Relaxed structures from a DFT study of a Si dangling bond (backed by three O) near the interface of SiO2 on Si(001) (model 3)

They can include metastable forms and reference structures, such as a clean host or a free molecule. Learned potentials proposed many of the starting structures, and made any amorphous part.

A reaction's end (ClH5O69Si133), relaxed in HSE06:
208
Lattice="10.8886 0 0 0 10.8886 0 0.5359 0.1607 30.0152" pbc="T T T"
O 2.826 8.193 0.174
O 8.327 2.716 0.269
Si 1.67 7.106 0.628
Si 3.945 9.314 0.646
Si 1.311 1.287 0.73
Si 4.416 4.129 0.652
Si 7.255 1.572 0.784
Si 7.479 7.388 0.798
Si 9.17 9.113 0.76
Si 9.445 3.779 0.85
Si 2.834 5.422 1.871
Si 2.84 0.028 1.992
Si 8.341 5.524 1.993
Si 0.107 8.213 1.992
Si 5.593 8.213 1.96
Si 5.687 2.781 2.07
Si 8.31 10.853 2.105
Si 0.056 2.614 2.185
Si 4.238 1.391 3.34
Si 1.501 4.087 3.332
Si 4.236 6.77 3.281
Si 6.995 4.17 3.416
Si 9.73 6.796 3.396
Si 1.469 9.57 3.37
Si 6.855 9.572 3.42
Si 9.64 1.271 3.531
Si 2.867 2.741 4.703
Si 0.178 5.434 4.748
Si 5.569 5.473 4.736
Si 2.866 8.156 4.653
Si 8.29 8.172 4.7
Si 5.544 0.047 4.773
Si 8.303 2.742 4.77
Si 0.153 10.852 4.829
Si 1.512 1.381 6.101
Si 6.926 1.397 6.119
Si 4.219 4.098 6.085
Si 9.692 4.079 6.107
Si 1.533 6.816 6.077
Si 6.94 6.829 6.091
Si 4.187 9.524 6.071
Si 9.639 9.499 6.12
Si 8.307 5.445 7.433
Si 0.139 8.146 7.44
Si 5.568 8.19 7.443
Si 2.847 10.887 7.446
Si 0.148 2.72 7.472
Si 5.571 2.751 7.46
Si 2.872 5.459 7.455
Si 8.294 10.902 7.457
Si 4.207 1.376 8.786
Si 9.659 1.363 8.832
Si 1.513 4.085 8.811
Si 6.951 4.098 8.813
Si 4.227 6.824 8.826
Si 9.675 6.787 8.796
Si 1.479 9.526 8.801
Si 6.918 9.553 8.812
Si 8.293 8.154 10.117
Si 2.877 2.729 10.168
Si 8.293 2.733 10.191
Si 11.031 5.427 10.157
Si 5.601 5.458 10.172
Si 2.843 8.186 10.174
Si 5.551 10.933 10.155
Si 11.021 10.877 10.176
Si 1.521 1.355 11.511
Si 6.88 1.399 11.545
Si 4.249 4.091 11.531
Si 9.679 4.09 11.541
Si 1.503 6.774 11.517
Si 6.966 6.817 11.528
Si 9.627 9.495 11.488
Si 4.192 9.59 11.519
Si 11.061 2.708 12.85
Si 10.959 8.089 12.827
Si 5.579 8.222 12.807
Si 8.216 10.839 12.801
Si 2.911 5.451 12.885
Si 8.322 5.455 12.912
Si 2.852 10.925 12.941
Si 5.564 2.776 12.979
Si 9.602 1.312 14.054
Si 1.432 9.438 14.122
Si 1.563 4.054 14.215
Si 4.282 6.892 14.197
Si 6.886 9.522 14.246
Si 6.968 4.163 14.333
Si 9.659 6.792 14.323
Si 4.201 1.412 14.371
Si 10.877 10.749 15.377
Si 8.381 2.675 15.509
Si 2.817 8.175 15.511
Si 11.102 5.389 15.571
Si 5.763 5.758 15.645
Si 8.248 8.184 15.638
Si 3.037 2.971 15.749
Si 5.584 10.905 15.659
O 1.049 0.872 16.108
Si 10.108 3.646 16.762
Si 7.268 1.156 16.905
Si 4.21 4.627 16.854
Si 1.785 6.561 16.876
Si 4.008 9.636 16.872
Si 9.392 9.752 16.889
Si 0.815 2.006 17.238
O 2.328 2.602 17.235
Si 6.904 7.123 17.259
O 3.006 5.608 17.406
O 8.343 10.91 17.412
H 3.099 10.568 17.591
O 5.013 4.013 18.129
H 9.685 4.041 18.116
O 6.751 2.01 18.195
O 1.056 7.203 18.181
O 9.984 8.989 18.214
Si 5.366 8.535 18.374
O 11.195 1.228 18.562
Si 6.299 3.403 18.876
O 7.541 4.455 18.922
Si 10.609 7.677 18.941
O 9.549 6.442 18.954
Si 7.978 6.017 19.141
O 5.985 9.8 19.24
O 4.733 7.519 19.507
Si 10.913 1.219 20.147
O 5.818 3.097 20.37
O 11.045 8.126 20.431
O 9.325 1.145 20.507
O 0.649 2.582 20.709
O 7.724 6.313 20.733
Si 5.657 10.368 20.726
O 4.675 0.757 20.766
O 0.703 10.759 20.752
O 3.241 2.906 21.031
Si 4.545 7.646 21.115
Si 4.712 2.306 21.232
O 1.602 4.93 21.403
Si 10.945 9.42 21.395
O 7.046 10.842 21.373
O 3.025 7.238 21.476
O 4.92 9.168 21.535
Si 8.599 0.22 21.634
Si 1.777 3.314 21.588
O 9.369 9.689 21.659
O 5.498 6.642 21.933
Si 6.99 6.088 22.167
Si 2.331 6.046 22.315
O 6.968 4.529 22.621
O 5.216 2.49 22.76
O 0.799 9.132 22.794
O 8.746 0.939 23.062
O 1.514 2.813 23.095
O 3.473 5.235 23.122
O 1.336 6.657 23.421
O 7.637 6.931 23.39
Si 6.199 3.475 23.59
H 1.967 3.219 23.837
Si 0.627 8.007 23.936
O 9.972 7.687 24.152
O 7.212 2.551 24.437
Si 8.1 1.204 24.508
O 5.33 4.327 24.658
Si 3.924 5.104 24.654
Si 8.556 7.199 24.693
O 7.203 10.804 24.945
O 2.749 4.212 25.332
O 4.069 6.561 25.322
O 1.234 8.496 25.338
Cl 2.924 10.908 25.366
O 9.329 1.457 25.526
O 8.728 5.817 25.533
O 7.987 8.374 25.663
O 5.478 8.797 25.735
Si 6.904 9.552 25.936
O 0.752 2.726 26.193
Si 4.55 7.653 26.413
Si 2.076 9.372 26.387
Si 2.036 3.591 26.64
Si 10.155 2.249 26.655
O 9.341 3.614 27.008
Si 8.965 5.196 27.008
O 3.24 8.418 26.997
O 3.116 2.657 27.385
O 5.311 4.149 27.441
O 6.925 10.182 27.436
O 1.112 9.971 27.528
O 1.631 4.816 27.601
O 5.362 6.828 27.555
O 10.177 6.029 27.719
O 5.368 1.448 27.773
O 7.596 5.394 27.835
O 10.356 1.183 27.868
Si 4.576 2.828 28.042
Si 6.016 5.452 28.117
Si 6.155 0.231 28.509
Si 0.576 5.538 28.579
Si 11.048 10.776 28.566
O 9.964 9.745 29.199
O 1.373 6.732 29.322
O 5.113 10.189 29.329
H 7.731 7.3 29.383
O 7.218 0.929 29.499
O 4.433 3.128 29.626
O 10.918 4.456 29.635
O 5.771 5.369 29.723
H 2.403 2.408 29.794
O 1.006 0.361 29.851
